Relaxed point defects in TbScPd (I41/amd)

Each is one defect in a periodic cell, named by the atoms that it adds and removes. Nearby atoms may have rearranged, and its site needn't be the most stable one. Unless it was free, the lattice is the bulk crystal's, which may come from another functional.

One interstitial H atom (HPd8Sc8Tb8), relaxed in r2SCAN with the lattice free:
25
Lattice="9.0282 0 0.0031 0 9.0263 0 4.517 -4.5131 6.5464" pbc="T T T"
Pd 2.878 2.249 0.517
Pd 6.158 2.249 0.515
Sc 9.036 2.249 0.809
Tb 1.683 -0.573 1.63
Tb 7.335 -0.548 1.605
Tb 7.335 5.045 1.605
Tb 1.683 5.071 1.63
Sc 4.489 6.762 2.434
Pd 4.516 0.607 2.724
Pd 4.516 3.89 2.724
Sc 2.252 2.249 3.26
Sc 6.766 2.249 3.262
H 6.766 6.762 3.262
Pd 9.016 0.607 3.8
Pd 9.016 3.89 3.8
Sc 9.043 -2.264 4.09
Tb 11.849 -0.573 4.893
Tb 6.197 -0.548 4.918
Tb 6.197 5.045 4.918
Tb 11.849 5.071 4.893
Sc 4.495 2.249 5.715
Pd 7.374 2.249 6.009
Pd 10.654 2.249 6.006
Sc 9.024 -0.008 6.535
Sc 9.024 4.505 6.535
